Relaxed surfaces of IrAsS (P213)

Miller indices refer to the conventional cell with roughly a = 5.8 Å. A slab's termination, or an adsorbate's site, needn't be the most stable one. Unless it was free, the lattice is the bulk crystal's, which may come from another functional.

A (100) slab (8 As, 8 Ir and 8 S atoms), relaxed in RPBE:
24
Lattice="5.8756 0 0 0 5.8756 0 0 0 24.5163" pbc="T T F"
As 2.156 0.771 7.151
S 0.64 3.657 7.236
Ir 5.866 5.817 7.938
Ir 2.808 2.926 8.038
S 3.567 5.213 8.442
As 5.147 2.238 8.509
S 2.264 2.255 10.113
As 0.693 5.169 10.116
Ir 2.957 0.02 10.757
Ir 0.005 2.903 10.802
S 5.201 0.662 11.449
As 3.623 3.624 11.481
As 2.253 0.687 13.035
S 0.675 3.6 13.067
Ir 5.87 5.84 13.714
Ir 2.919 2.958 13.759
As 5.183 2.231 14.4
S 3.611 5.193 14.404
As 0.729 5.176 16.007
S 2.308 2.276 16.075
Ir 3.068 5.864 16.478
Ir 0.01 2.879 16.578
S 5.235 0.719 17.28
As 3.719 3.709 17.366

A (100) slab with H added as an adsorbate (8 As, 1 H, 8 Ir and 8 S atoms, net moment 0.5 μB), relaxed in RPBE with the first 16 atoms held:
25
Lattice="5.8756 0 0 0 5.8756 0 0 0 24.5163" pbc="T T F"
As 2.156 0.771 5.901
S 0.64 3.657 5.986
Ir 5.866 5.817 6.688
Ir 2.808 2.926 6.788
S 3.567 5.213 7.192
As 5.147 2.238 7.259
S 2.264 2.255 8.863
As 0.693 5.169 8.866
Ir 2.957 0.02 9.507
Ir 0.005 2.903 9.552
S 5.201 0.662 10.199
As 3.623 3.624 10.231
As 2.253 0.687 11.785
S 0.675 3.6 11.817
Ir 2.919 2.958 12.509
Ir 5.87 5.84 12.464
As 5.173 2.22 13.132
S 3.617 5.225 13.126
S 2.248 2.265 14.794
As 0.66 5.192 14.814
Ir 5.842 2.853 15.343
Ir 2.944 0.036 15.416
As 3.692 3.719 16.003
S 5.172 0.704 16.095
H 2.447 0.407 16.892

A (100) slab with H added as an adsorbate (8 As, 1 H, 8 Ir and 8 S atoms, net moment 0.8 μB), relaxed in RPBE with the first 16 atoms held:
25
Lattice="5.8756 0 0 0 5.8756 0 0 0 24.5163" pbc="T T F"
As 2.156 0.771 5.901
S 0.64 3.657 5.986
Ir 5.866 5.817 6.688
Ir 2.808 2.926 6.788
S 3.567 5.213 7.192
As 5.147 2.238 7.259
S 2.264 2.255 8.863
As 0.693 5.169 8.866
Ir 2.957 0.02 9.507
Ir 0.005 2.903 9.552
S 5.201 0.662 10.199
As 3.623 3.624 10.231
As 2.253 0.687 11.785
S 0.675 3.6 11.817
Ir 2.919 2.958 12.509
Ir 5.87 5.84 12.464
As 5.178 2.221 13.134
S 3.614 5.205 13.133
S 2.25 2.239 14.804
As 0.69 5.188 14.805
Ir 2.988 0.041 15.313
Ir 0.002 2.861 15.349
As 3.68 3.701 15.979
S 5.176 0.721 16.085
H 3.261 3.264 17.396
